Relaxed structures from a DFT study of gaseous SeH(OMe); name: hydrido(methoxo)selenium

They can include metastable forms and fragments. An ion may have rearranged or come apart. Learned potentials proposed many of the starting structures.

The neutral form of SeH(OMe) (1 C, 4 H, 1 O and 1 Se atoms, singlet), relaxed in ωB97X-D3(BJ):
7
pbc="F F F"
Se 0.375 0.892 1.649
H -0.712 0.045 2.174
C 0.086 -0.245 -0.79
O -0.2 0.933 -0.045
H -0.479 -1.101 -0.404
H 1.154 -0.483 -0.768
H -0.224 -0.041 -1.816

The cation of SeH(OMe) (1 C, 4 H, 1 O and 1 Se atoms, charge +1, doublet), relaxed in ωB97X-D3(BJ):
7
pbc="F F F"
Se 0.142 0.518 1.72
H -1.108 0.378 2.494
C 0.258 -0.182 -0.916
O -0.576 -0.069 0.288
H 0.365 -1.248 -1.112
H 1.228 0.296 -0.77
H -0.31 0.307 -1.704

The anion of SeH(OMe) (1 C, 4 H, 1 O and 1 Se atoms, charge -1, doublet), relaxed in ωB97X-D3(BJ):
7
pbc="F F F"
Se -1.989 -0.715 0.349
H -1.685 -1.912 1.131
C 0.73 0.543 -0.309
O 0.416 -0.572 0.431
H 1.828 0.706 -0.308
H 0.425 0.472 -1.374
H 0.275 1.478 0.08
